Relaxed surfaces of Zn22Be3S24 (P1)

Miller indices refer to the conventional cell with roughly a = 3.8 Å, b = 16.4 Å, c = 16.3 Å, alpha = 70.0°, beta = 83.8°, gamma = 83.7°. A slab's termination, or an adsorbate's site, needn't be the most stable one. Unless it was free, the lattice is the bulk crystal's, which may come from another functional.

A (01-1) slab (6 Be, 48 S and 44 Zn atoms), relaxed in r2SCAN with the first 39 atoms held:
98
Lattice="3.7519 0 0 0.1931 26.5401 0 0 0 30.9164" pbc="T T F"
S 1.92 2.621 12.472
Zn 0.205 25.396 12.484
Zn 0.045 3.969 12.578
Zn 0.176 19.96 12.612
S 2.077 24.03 12.557
S 1.951 8.067 12.653
Zn 0.075 9.404 12.658
S 2.056 18.575 12.697
S 2.018 13.406 12.756
Be 0.18 14.605 12.766
Be 1.941 11.961 14.198
Zn 2.07 22.677 14.438
S 0.018 0.094 14.469
Zn 1.896 1.423 14.462
S 3.789 5.348 14.48
Zn 1.914 6.703 14.528
S 3.814 10.968 14.479
Zn 2.093 17.119 14.542
S 0.193 21.314 14.487
S 0.227 15.686 14.563
S 1.896 2.734 16.401
Zn 3.773 4.075 16.41
S 1.897 8.131 16.366
Zn 3.775 9.522 16.417
S 2.066 18.558 16.371
Zn 0.19 19.93 16.354
S 2.074 23.995 16.354
Zn 0.199 25.332 16.361
Zn 0.895 14.284 16.493
Zn 1.814 12.469 17.906
S 3.687 10.988 18.167
S 0.182 21.333 18.228
Zn 2.059 22.68 18.241
S 0.01 0.12 18.274
Zn 1.887 1.453 18.334
S 3.771 5.371 18.33
Zn 1.895 6.76 18.28
S 0.165 15.868 18.286
Zn 2.039 17.231 18.285
S 0.11 10.606 6.734
S 0.081 5.186 6.803
S 3.886 21.11 6.823
S 0.132 15.808 6.851
Zn 1.986 11.672 7.328
Zn 1.957 6.283 7.356
Zn 2.008 16.889 7.402
Zn 2.009 22.214 7.378
Zn 2.891 0.851 7.625
Zn 0.099 9.397 8.705
Zn 3.927 25.422 8.671
Zn 0.065 3.997 8.792
S 1.973 8.032 8.813
Zn 3.894 19.89 8.793
S 2.023 24.019 8.764
S 1.95 2.602 8.934
S 2.002 13.308 8.896
Zn 0.128 14.656 8.859
S 2.018 18.514 8.968
S 0.055 0.275 10.675
Be 1.939 1.44 10.712
S 0.081 5.37 10.707
S 0.111 10.68 10.717
S 0.155 21.278 10.687
Zn 2.029 22.663 10.707
Zn 1.958 6.726 10.752
Zn 1.99 12.04 10.831
Zn 2.024 17.163 10.901
S 0.147 15.766 10.959
Zn 3.74 9.569 20.016
S 1.982 13.601 20.05
S 1.869 8.162 20.125
Be 0.132 14.739 20.051
S 2.04 18.674 20.137
Zn 3.762 4.055 20.248
Zn 0.165 20.04 20.152
S 2.062 23.981 20.161
Zn 0.187 25.345 20.172
S 1.884 2.662 20.322
S 0.121 15.94 21.806
S 3.819 10.882 21.924
S 3.75 0.246 22.035
Zn 1.949 12.258 21.985
Zn 2.001 17.288 22.033
Be 1.878 1.407 22.092
S 3.763 5.487 22.089
Zn 1.889 6.884 22.142
S 0.17 21.368 22.113
Zn 2.049 22.755 22.187
Zn 3.753 3.647 23.43
Be 0.185 25.212 23.35
Zn 3.792 9.232 23.475
Zn 3.84 14.378 23.456
Zn 0.142 19.565 23.508
S 2.06 24.377 23.835
S 1.877 2.497 23.867
S 2.018 18.454 24.035
S 1.916 8.151 24.068
S 1.964 13.326 24.057

A (01-1) slab (6 Be, 48 S and 44 Zn atoms), relaxed in r2SCAN with the first 39 atoms held:
98
Lattice="3.7519 0 0 0.1931 26.5401 0 0 0 31.2944" pbc="T T F"
Be 0.195 25.14 12.646
S 2.006 7.953 12.935
Zn 0.132 9.316 12.886
S 2.025 13.273 12.916
Zn 0.15 14.602 12.91
S 2.044 18.527 12.927
S 2.068 24.147 12.927
S 2.04 2.325 13.011
Zn 0.155 3.758 12.99
Zn 0.168 19.882 12.975
S 0.127 5.197 14.818
Zn 2.003 6.569 14.802
S 0.135 10.634 14.802
Zn 2.012 11.971 14.809
S 0.15 15.913 14.849
S 3.903 21.31 14.814
Zn 2.708 0.923 14.941
Zn 2.027 17.254 14.858
Zn 2.029 22.701 14.865
Zn 3.82 25.648 16.354
S 1.942 24.167 16.615
S 1.978 2.507 16.734
Zn 0.1 3.869 16.733
S 1.995 7.972 16.676
Zn 0.12 9.319 16.689
S 2.016 13.299 16.722
Zn 0.15 19.939 16.727
Zn 0.141 14.633 16.782
S 2.025 18.55 16.777
S 0.041 0.272 18.493
Be 1.941 1.404 18.526
Zn 2.005 22.744 18.468
S 0.089 5.341 18.557
Zn 1.965 6.679 18.586
S 0.121 10.694 18.588
Zn 2 12.042 18.638
S 3.888 21.341 18.555
Zn 2.029 17.191 18.691
S 0.152 15.793 18.817
S 0.147 10.615 7.121
S 0.208 21.214 7.084
S 0.257 26.475 7.131
S 0.111 4.883 7.242
S 0.166 15.651 7.333
Zn 1.987 6.021 7.749
Zn 2.023 11.709 7.711
Zn 2.084 22.288 7.656
Zn 1.939 0.961 7.786
Zn 2.042 16.787 7.78
Zn 0.138 9.243 8.979
Zn 0.187 19.976 9.04
S 2.012 7.845 9.106
Be 0.161 14.594 9.134
S 2.06 18.61 9.137
Zn 0.241 25.309 9.124
S 2.033 13.446 9.192
S 2.112 23.95 9.205
Zn 0.098 3.79 9.277
S 1.97 2.414 9.522
S 0.142 10.586 10.94
S 0.163 15.828 10.911
Zn 2.02 11.965 11.012
Zn 2.04 17.207 11.02
S 0.136 5.187 11.129
Zn 2.012 6.572 11.096
S 0.19 21.256 11.059
Zn 2.067 22.611 11.116
S 0.077 0.026 11.19
Be 1.992 1.215 11.265
S 1.927 2.592 20.335
Zn 0.207 25.362 20.305
Zn 0.053 3.958 20.405
Zn 0.169 19.971 20.442
S 2.079 23.983 20.431
S 1.95 8.034 20.507
Zn 0.073 9.404 20.488
S 2.017 13.391 20.535
S 2.047 18.592 20.521
Be 0.16 14.602 20.568
Be 1.964 12.085 22.206
S 0.029 0.05 22.3
S 0.058 5.342 22.327
S 3.821 10.972 22.289
S 0.189 15.729 22.324
Zn 1.908 1.393 22.384
Zn 2.052 17.15 22.422
S 0.195 21.293 22.356
Zn 2.073 22.673 22.423
Zn 1.936 6.714 22.466
Zn 1.407 13.884 23.516
Zn 3.814 9.193 23.731
Zn 0.041 3.654 23.839
Zn 0.189 19.523 23.796
Zn 0.207 24.928 23.835
S 1.938 8.11 24.319
S 1.917 2.573 24.382
S 2.065 18.424 24.356
S 2.083 23.853 24.413
